Relaxed point defects in AsV3Ag4Hg4O16 (C2)

Each is one defect in a periodic cell, named by the atoms that it adds and removes. Nearby atoms may have rearranged, and its site needn't be the most stable one. Unless it was free, the lattice is the bulk crystal's, which may come from another functional.

Hg in place of one Ag atom (Ag7As2Hg9O32V6, charge -1), loosely relaxed in r2SCAN:
56
Lattice="5.4597 5.0807 6.7409 -5.4597 5.0807 -6.7409 -6.3533 5.0807 6.7541" pbc="T T T"
O -5.075 4.994 -4.088
Hg -5.602 7.337 -3.427
O -3.617 7.413 -2.804
Hg -2.85 2.914 -1.666
V -2.798 6.34 -1.664
Hg -8.656 7.977 -1.655
O -0.888 2.751 -1.018
O -6.688 7.784 -1.031
O -3.89 5.392 -0.787
O -1.89 7.447 -0.627
As -5.745 8.92 -0.131
As -0.08 3.891 0.004
Ag -5.925 5.39 0.011
Ag 0.021 0.356 0.082
O -6.639 9.982 0.806
O -2.047 10.371 0.805
O -1.101 4.869 0.923
O -4.936 7.757 0.85
O 0.778 2.772 0.965
Ag -3.132 4.695 1.625
Hg -3.025 7.938 1.621
Hg -9.086 9.946 1.636
V -3.059 11.38 1.714
O -1.152 7.737 2.425
O -5.07 4.931 2.473
O 1.788 5.3 2.551
O -4.11 10.38 2.579
O -2.154 2.263 2.813
O -8.072 7.356 2.815
Ag -6.209 10.493 3.232
Ag -0.257 5.39 3.299
Hg -6.107 7.34 3.345
V -0.402 8.888 3.539
O -4.151 7.513 3.909
O -2.299 5.287 4.076
O -8.122 10.358 4.275
O -5.134 12.899 4.433
O 0.662 7.835 4.478
O -1.472 9.691 4.563
V -3.327 6.318 4.943
Ag 2.756 4.722 5.012
Ag -3.498 9.809 5.115
O 0.679 4.746 5.569
O -4.447 5.335 5.726
O -5.487 10.039 5.854
O -2.442 7.292 6.104
Hg -6.285 12.398 6.744
Hg -0.452 7.214 6.751
O 1.526 7.407 7.393
O -4.342 12.549 7.419
O -2.497 10.361 7.543
Hg -3.47 7.647 8.388
V -3.5 11.366 8.454
O -1.397 7.864 9.054
V -0.566 8.942 10.129
O -1.616 9.912 11.044

Hg in place of one Ag atom (Ag7As2Hg9O32V6, atomic moments summing to 0.8 μB), relaxed in r2SCAN:
56
Lattice="5.4597 5.0807 6.7409 -5.4597 5.0807 -6.7409 -6.3533 5.0807 6.7541" pbc="T T T"
O -4.671 4.816 -4.311
Hg -5.671 7.256 -3.372
O -3.69 7.363 -2.814
V -2.824 6.295 -1.712
Hg -8.725 7.975 -1.658
Hg -2.815 2.884 -1.637
O -0.843 2.697 -0.975
O -6.76 7.78 -0.974
O -3.862 5.322 -0.788
O -1.94 7.42 -0.675
Ag -0.077 0.325 -0.002
Ag -5.898 5.415 -0.011
As -5.901 8.928 -0.011
O -2.081 10.328 0.837
O -1.029 4.852 0.872
O -6.916 9.939 0.883
O -5.04 7.801 0.975
Ag -3.113 4.69 1.612
Hg -3.054 7.955 1.617
Ag -8.991 9.789 1.646
V -3.089 11.365 1.732
O -1.121 7.762 2.355
O -5.114 4.84 2.457
O 1.845 5.287 2.614
O -4.143 10.386 2.623
O -2.195 2.277 2.809
O -8.073 7.416 2.799
Hg -0.271 5.418 3.343
Hg -6.109 7.325 3.364
V -0.214 8.906 3.368
Ag -6.166 10.472 3.367
O -4.15 7.428 3.946
O -2.338 5.227 4.196
O -8.164 10.333 4.168
O -1.231 9.908 4.28
O 0.704 7.817 4.413
O -5.219 12.926 4.438
Ag 2.661 4.692 5.093
V -3.332 6.331 5.063
Ag -3.255 9.791 5.083
O 0.571 4.832 5.802
O -5.33 9.927 5.834
O -4.391 5.42 6.002
O -2.399 7.426 6.073
As -6.344 8.932 6.742
Hg -6.331 12.332 6.735
Hg -0.445 7.242 6.753
O 1.522 7.402 7.4
O -4.379 12.5 7.423
O -2.462 10.421 7.537
O -5.498 7.819 7.753
Hg -3.518 7.976 8.396
V -3.48 11.402 8.458
O -1.571 7.815 9.065
V -0.669 8.92 10.114
O -1.688 9.925 11.018
